Relaxed structures: Pnnm InS(010) on F-43m BeTe(110)

5 cells of InS(010) on 4 of BeTe(110), with [001] along [1-10]; the film is strained by +0.9% and +0.6% in the plane and +0.2% along its normal. The learned potential PET-MAD placed the film on the substrate, for up to three pairs of terminations. DFT then relaxed up to 6 Å on each side of the interface, with the rest of the substrate held and the rest of the film rigid, and the same atoms of each slab alone.

The interface (40 Be, 50 In, 50 S and 40 Te atoms), relaxed in r2SCAN+rVV10:
180
Lattice="3.9915 0 0 0 22.5794 0 0 0 60.48" pbc="T T F"
Te 0.005 1.301 7.529
Te 0.005 6.946 7.529
Te 0.005 12.59 7.529
Te 0.005 18.235 7.529
Be 2.001 2.413 8.17
Be 2.001 8.058 8.17
Be 2.001 13.702 8.17
Be 2.001 19.347 8.17
Be 0.002 0.013 9.61
Be 0.002 5.658 9.61
Be 0.002 11.303 9.61
Be 0.002 16.947 9.61
Te 1.998 4.237 9.693
Te 1.998 9.882 9.693
Te 1.998 15.526 9.693
Te 1.998 21.171 9.693
Te 0.002 1.399 11.657
Be 1.998 2.812 11.684
Te 0.002 7.044 11.657
Be 1.998 8.457 11.684
Te 0.002 12.689 11.657
Be 1.998 14.102 11.684
Te 0.002 18.334 11.657
Be 1.998 19.747 11.684
Be 0 0 13.654
Te 1.996 4.234 13.654
Be 0 5.645 13.654
Te 1.996 9.879 13.654
Be 0 11.29 13.654
Te 1.996 15.523 13.654
Be 0 16.934 13.654
Te 1.996 21.168 13.654
Te 0 1.411 15.65
Be 1.996 2.822 15.65
Te 0 7.056 15.65
Be 1.996 8.467 15.65
Te 0 12.701 15.65
Be 1.996 14.112 15.65
Te 0 18.346 15.65
Be 1.996 19.757 15.65
Be 0 0 17.645
Te 1.996 4.234 17.645
Be 0 5.645 17.645
Te 1.996 9.879 17.645
Be 0 11.29 17.645
Te 1.996 15.523 17.645
Be 0 16.934 17.645
Te 1.996 21.168 17.645
Te 0 1.411 19.641
Be 1.996 2.822 19.641
Te 0 7.056 19.641
Be 1.996 8.467 19.641
Te 0 12.701 19.641
Be 1.996 14.112 19.641
Te 0 18.346 19.641
Be 1.996 19.757 19.641
Be 3.973 22.468 21.536
Te 1.983 4.248 21.634
Te 2.012 15.61 21.557
Be 0.013 16.968 21.602
Te 1.981 21.113 21.586
Be 3.981 5.698 21.739
Te 2 9.859 21.718
Be 0.01 11.315 21.678
Be 1.941 2.547 23.383
Te 3.943 1.195 23.515
Te 0.045 12.951 23.526
Be 2.038 14.298 23.554
Te 0.007 18.351 23.589
Be 1.999 19.708 23.566
Be 1.997 8.515 23.836
Te 3.974 7.032 23.904
Te 1.859 3.775 25.377
Te 2.097 10.433 25.507
Be 3.849 5.124 25.612
Te 2.027 15.706 25.569
Te 1.983 21.042 25.579
Be 3.973 22.456 25.616
Be 0.095 11.853 25.658
Be 0.027 17.12 25.701
S 3.969 0.708 27.457
S 0.08 12.798 27.546
S 3.727 5.102 27.641
S 0.026 17.982 27.564
S 0.144 8.463 27.723
In 1.981 2.194 27.87
In 2.022 19.488 28.026
In 2.071 14.374 28.095
In 2.072 10.021 28.291
In 1.682 6.46 28.355
In 2.072 15.873 30.617
In 2.036 2.59 30.68
In 2.1 11.406 30.711
In 2.061 20.568 30.661
In 2.163 7.101 30.864
S 0.094 13.018 31.04
S 0.076 17.483 31.019
S 0.067 22.143 31.026
S 0.042 4.137 31.075
S 0.117 8.684 31.108
S 2.071 1.791 33.13
S 2.071 6.306 33.13
S 2.071 10.822 33.13
S 2.071 15.338 33.13
S 2.071 19.854 33.13
In 0.077 0.218 33.494
In 0.077 4.734 33.494
In 0.077 9.25 33.494
In 0.077 13.766 33.494
In 0.077 18.282 33.494
In 0.069 3.687 36.069
In 0.069 8.203 36.069
In 0.069 12.719 36.069
In 0.069 17.234 36.069
In 0.069 21.75 36.069
S 2.066 2.114 36.429
S 2.066 6.63 36.429
S 2.066 11.146 36.429
S 2.066 15.662 36.429
S 2.066 20.178 36.429
S 0.07 4.369 38.494
S 0.07 8.885 38.494
S 0.07 13.401 38.494
S 0.07 17.916 38.494
S 0.07 22.432 38.494
In 2.065 1.428 38.852
In 2.065 5.944 38.852
In 2.065 10.46 38.852
In 2.065 14.976 38.852
In 2.065 19.491 38.852
In 2.073 2.476 41.427
In 2.073 6.992 41.427
In 2.073 11.508 41.427
In 2.073 16.024 41.427
In 2.073 20.54 41.427
S 0.075 4.048 41.79
S 0.075 8.564 41.79
S 0.075 13.08 41.79
S 0.075 17.596 41.79
S 0.075 22.112 41.79
S 2.071 1.791 43.85
S 2.071 6.306 43.85
S 2.071 10.822 43.85
S 2.071 15.338 43.85
S 2.071 19.854 43.85
In 0.077 0.218 44.214
In 0.077 4.734 44.214
In 0.077 9.25 44.214
In 0.077 13.766 44.214
In 0.077 18.282 44.214
In 0.069 3.687 46.789
In 0.069 8.203 46.789
In 0.069 12.719 46.789
In 0.069 17.234 46.789
In 0.069 21.75 46.789
S 2.066 2.114 47.149
S 2.066 6.63 47.149
S 2.066 11.146 47.149
S 2.066 15.662 47.149
S 2.066 20.178 47.149
S 0.068 4.368 49.239
S 0.068 8.883 49.239
S 0.068 13.399 49.239
S 0.068 17.915 49.239
S 0.068 22.431 49.239
In 2.064 1.432 49.57
In 2.064 5.947 49.57
In 2.064 10.463 49.57
In 2.064 14.979 49.57
In 2.064 19.495 49.57
In 2.052 2.802 51.982
In 2.052 7.318 51.982
In 2.052 11.834 51.982
In 2.052 16.35 51.982
In 2.052 20.866 51.982
S 0.058 3.826 52.972
S 0.058 8.342 52.972
S 0.058 12.858 52.972
S 0.058 17.374 52.972
S 0.058 21.89 52.972

The strained slab of Pnnm InS(010) alone (50 In and 50 S atoms), relaxed in r2SCAN+rVV10:
100
Lattice="3.9915 0 0 0 22.5794 0 0 0 40.32" pbc="T T F"
S 0.678 1.283 7.085
S 0.654 14.271 7.187
S 3.191 4.867 7.301
S 0.953 8.617 7.773
S 3.01 17.911 7.792
In 2.686 2.236 8.084
In 2.661 15.267 8.144
In 1.2 6.007 8.28
In 2.957 9.492 9.104
In 1.017 18.728 9.101
In 2.134 2.422 10.859
In 1.871 6.502 10.912
In 2.199 11.511 10.907
In 2.176 15.688 10.863
In 1.915 20.64 10.931
S 0.199 13.068 11.234
S 3.923 22.191 11.234
S 0.114 4.076 11.325
S 3.925 8.286 11.299
S 0.172 17.389 11.309
S 2.066 1.769 13.351
S 2.066 6.285 13.351
S 2.066 10.801 13.351
S 2.066 15.317 13.351
S 2.066 19.832 13.351
In 0.072 0.196 13.715
In 0.072 4.712 13.715
In 0.072 9.228 13.715
In 0.072 13.744 13.715
In 0.072 18.26 13.715
In 0.064 3.665 16.289
In 0.064 8.181 16.289
In 0.064 12.697 16.289
In 0.064 17.213 16.289
In 0.064 21.729 16.289
S 2.061 2.093 16.65
S 2.061 6.609 16.65
S 2.061 11.124 16.65
S 2.061 15.64 16.65
S 2.061 20.156 16.65
S 0.065 4.347 18.715
S 0.065 8.863 18.715
S 0.065 13.379 18.715
S 0.065 17.895 18.715
S 0.065 22.411 18.715
In 2.059 1.406 19.073
In 2.059 5.922 19.073
In 2.059 10.438 19.073
In 2.059 14.954 19.073
In 2.059 19.47 19.073
In 2.067 2.454 21.648
In 2.067 6.97 21.648
In 2.067 11.486 21.648
In 2.067 16.002 21.648
In 2.067 20.518 21.648
S 0.07 4.027 22.01
S 0.07 8.543 22.01
S 0.07 13.058 22.01
S 0.07 17.574 22.01
S 0.07 22.09 22.01
S 2.066 1.769 24.071
S 2.066 6.285 24.071
S 2.066 10.801 24.071
S 2.066 15.317 24.071
S 2.066 19.832 24.071
In 0.072 0.196 24.435
In 0.072 4.712 24.435
In 0.072 9.228 24.435
In 0.072 13.744 24.435
In 0.072 18.26 24.435
In 0.064 3.665 27.009
In 0.064 8.181 27.009
In 0.064 12.697 27.009
In 0.064 17.213 27.009
In 0.064 21.729 27.009
S 2.061 2.093 27.37
S 2.061 6.609 27.37
S 2.061 11.124 27.37
S 2.061 15.64 27.37
S 2.061 20.156 27.37
S 0.062 4.346 29.459
S 0.062 8.862 29.459
S 0.062 13.378 29.459
S 0.062 17.894 29.459
S 0.062 22.41 29.459
In 2.059 1.41 29.791
In 2.059 5.926 29.791
In 2.059 10.442 29.791
In 2.059 14.958 29.791
In 2.059 19.474 29.791
In 2.047 2.78 32.202
In 2.047 7.296 32.202
In 2.047 11.812 32.202
In 2.047 16.328 32.202
In 2.047 20.844 32.202
S 0.053 3.804 33.193
S 0.053 8.32 33.193
S 0.053 12.836 33.193
S 0.053 17.352 33.193
S 0.053 21.868 33.193
